Relaxed surfaces of Hf2B3SnHg (P-3m1)

Miller indices refer to the conventional cell with roughly a = 3.2 Å, c = 24.2 Å. A slab's termination, or an adsorbate's site, needn't be the most stable one. Unless it was free, the lattice is the bulk crystal's, which may come from another functional.

A (0001) slab (6 B, 4 Hf, 2 Hg and 2 Sn atoms), relaxed in r2SCAN with the first 10 atoms held:
14
Lattice="3.1791 0 0 -1.5896 2.7532 0 0 0 36.0053" pbc="T T F"
Hf 0 0 12.87
B 1.59 0.918 14.542
B 0 1.835 14.53
Hf 0 0 16.263
B 1.59 0.918 18.004
B 0 1.835 18.001
Hf 0 0 19.742
B 1.59 0.918 21.476
B 0 1.835 21.464
Hf 0 0 23.135
Hg 1.59 0.918 7.237
Sn 1.59 0.918 10.337
Sn 0 1.835 25.668
Hg 0 1.835 28.768
